Relaxed point defects in BaSnSi3O9 (P-6c2)

Each is one defect in a periodic cell, named by the atoms that it adds and removes. Nearby atoms may have rearranged, and its site needn't be the most stable one. Unless it was free, the lattice is the bulk crystal's, which may come from another functional.

One O vacancy (Ba6O53Si18Sn6), relaxed in r2SCAN:
83
Lattice="10.1295 5.8483 0 -20.259 0 0 3.3765 5.8483 9.8879" pbc="T T T"
Sn -6.792 3.904 0
Sn -0.052 3.692 0.184
O -14.388 2.448 1.091
O -7.688 2.467 1.137
O -11.785 3.848 1.093
O -5.08 3.843 1.131
O 1.798 3.861 1.122
O -7.52 5.418 1.14
O 5.968 5.39 1.148
O -0.784 5.354 1.186
O 8.707 6.318 2.164
Si -0.433 1.817 2.275
Si -11.294 4.684 2.381
O 4.407 7.009 2.437
O -9.033 7.057 2.425
Si -14.02 1.672 2.451
Si -7.282 1.674 2.479
O -2.931 4.395 2.472
O 3.87 4.415 2.547
O -9.667 4.477 2.455
Si -4.571 4.58 2.47
Si 2.235 4.58 2.487
Si -8.42 5.526 2.469
Si -1.695 5.476 2.504
Si 5.082 5.505 2.488
O -4.869 6.194 2.477
O 1.891 6.184 2.499
O -2.34 6.991 2.47
O -0.91 2.544 3.648
O -14.393 2.512 3.77
O -7.658 2.478 3.825
O 1.695 3.846 3.815
O -5.081 3.857 3.816
O -11.824 4.023 3.76
O -7.567 5.426 3.832
O 5.966 5.477 3.833
O -0.836 5.427 3.864
Sn -13.505 3.938 4.924
Sn -0.009 3.885 4.926
Ba -6.739 7.806 4.925
Ba -0.025 7.829 4.932
Sn -6.77 3.918 4.971
Ba 6.739 7.835 4.952
O -9.265 8.23 6.025
O -15.2 3.812 6.062
O -8.445 3.821 6.139
O -1.704 3.811 6.07
O -12.702 5.4 6.085
O -5.964 5.405 6.1
O 0.76 5.382 6.072
O -2.544 8.286 6.056
O 4.288 8.342 6.111
O -17.364 4.377 7.375
Si -15.726 4.552 7.393
Si -2.215 4.559 7.405
Si -11.827 5.455 7.433
Si 1.671 5.467 7.394
O -1.921 6.172 7.399
O 4.865 6.152 7.352
O 2.34 6.966 7.364
Si -9.609 7.476 7.412
Si -2.921 7.485 7.409
Si 3.894 7.48 7.414
O -0.474 10.21 7.449
O 6.281 10.196 7.422
Si -8.958 4.524 7.498
Si -5.119 5.393 7.479
O -8.646 6.138 7.499
O -4.459 6.92 7.52
O -11.163 6.961 7.453
O 0.795 5.423 8.748
O -9.208 8.336 8.711
O -2.519 8.306 8.741
O 8.447 9.703 8.75
O -6.028 5.211 8.789
O -12.734 5.387 8.759
O 4.255 8.187 8.813
O 1.622 9.597 8.844
O -5.108 9.685 8.751
Ba -6.757 7.675 9.843
Ba -0.152 7.76 9.841
Ba 6.772 7.808 9.859
Sn 10.149 9.751 9.87
